Relaxed structures: In0.375Ga0.625As/In0.5625Al0.25Ga0.1875P on In0.125Ga0.875As(001)

Each layer is strained to the substrate's lattice, and an alloy is one quasirandom cell.

Bulk In0.5625Al0.25Ga0.1875P, strained in its (001) plane (4 Al, 3 Ga, 9 In and 16 P atoms), relaxed in r2SCAN+rVV10:
32
Lattice="8.0681 0 0 0 8.0681 0 0 0 11.349" pbc="T T T"
Al 4.065 4.067 0.665
In 8.031 4.073 0.658
Al 4.067 8.036 0.657
In 8.032 8.034 0.658
P 2.117 0.001 1.983
P 2.123 4.035 2.01
P 5.937 4.143 2.125
P 5.947 7.96 2.099
In 2.072 2.002 3.52
In 5.999 2.002 3.523
In 2.065 6.068 3.516
Ga 5.998 6.068 3.517
P 7.957 6.055 4.847
P 0.002 2.02 4.966
P 4.144 6.152 4.988
P 4.035 1.913 5.112
In 4.069 4.071 6.434
In 8.025 4.077 6.432
Al 4.07 8.028 6.445
In 8.029 8.031 6.436
P 2.123 7.953 7.802
P 2.024 4.14 7.888
P 5.94 8.067 7.918
P 6.035 4.032 8.003
In 2.078 1.994 9.248
Ga 2.068 6.064 9.236
Ga 6.006 6.065 9.249
Al 6.004 2.001 9.259
P 0.004 6.066 10.447
P 7.966 2.009 10.55
P 4.037 6.051 10.641
P 4.154 2.017 10.752

A superlattice of the two layers (6 Al, 24 As, 19 Ga, 23 In and 24 P atoms), relaxed in r2SCAN:
96
Lattice="8.0681 0 0 0 8.0681 0 0 0 34.7976" pbc="T T T"
Ga 4.053 4.082 0.727
Ga 8.047 4.095 0.66
Ga 4.055 8.009 0.729
In 8.048 8.02 0.722
As 2.003 4.148 2.072
As 6.064 4.124 2.115
As 2.122 7.956 2.199
As 5.946 7.973 2.243
In 2.055 2.057 3.625
In 6.017 2.056 3.68
Ga 2.049 6.009 3.656
Ga 6.021 6.006 3.668
As 0.004 6.043 5.017
As 4.032 5.945 5.132
As 0.018 2.008 5.195
As 4.019 2.126 5.31
In 0.005 4.074 6.721
Ga 4.032 4.079 6.729
In 0.005 8.014 6.727
In 4.032 8.028 6.726
As 2.119 4.059 8.24
As 5.953 4.057 8.235
As 2.018 8.063 8.359
As 6.053 8.064 8.353
Ga 2.051 2.062 9.687
Ga 6.022 2.062 9.685
Ga 2.049 6.025 9.688
Ga 6.022 6.024 9.687
As 0.004 5.953 11.022
As 4.036 2.022 11.148
As 0.003 2.136 11.055
As 4.034 6.052 11.111
Ga 4.032 4.063 12.527
Ga 4.032 8.043 12.533
In 0.007 8.057 12.539
Ga 0.005 4.071 12.553
As 2.041 4.107 13.95
As 6.031 4.118 13.933
As 2.129 7.997 14.038
As 5.945 7.985 14.02
In 2.097 2.044 15.544
In 5.986 2.043 15.495
Ga 2.08 6.026 15.467
Ga 5.993 6.026 15.462
As 8.067 6.032 16.765
As 8.053 2.033 17.011
As 4.039 6.023 16.985
As 4.07 2.031 17.239
Al 4.049 4.094 18.536
In 8.044 4.11 18.524
Al 4.051 7.999 18.488
In 8.044 7.99 18.467
P 2.111 8.031 19.827
P 2.122 4.062 19.889
P 5.951 7.942 19.912
P 5.937 4.153 19.971
In 2.069 1.988 21.345
In 6 1.991 21.343
In 2.062 6.072 21.408
Ga 5.997 6.072 21.365
P 7.946 6.055 22.708
P 0 2.016 22.796
P 4.153 6.152 22.847
P 4.036 1.906 22.938
In 4.069 4.06 24.274
In 8.02 4.067 24.277
Al 4.071 8.033 24.287
In 8.025 8.038 24.28
P 2.122 7.954 25.637
P 2.023 4.136 25.733
P 5.937 0.001 25.756
P 6.032 4.026 25.852
In 2.076 1.987 27.09
Al 6.003 1.992 27.101
Ga 2.066 6.069 27.075
Ga 6.004 6.069 27.087
P 0.002 6.078 28.287
P 7.963 1.989 28.387
P 4.036 6.061 28.481
P 4.155 2.002 28.589
Al 4.064 4.061 29.824
In 8.023 4.066 29.816
Al 4.066 8.036 29.868
In 8.026 8.033 29.873
P 2.119 4.021 31.145
P 2.116 0.011 31.2
P 5.932 4.14 31.274
P 5.942 7.961 31.329
In 2.074 2.038 32.714
In 5.996 2.037 32.716
In 2.064 6.029 32.666
Ga 5.992 6.029 32.704
P 7.972 5.969 34.012
P 0.001 2.112 34.167
P 4.119 6.043 34.161
P 4.036 2.014 34.319
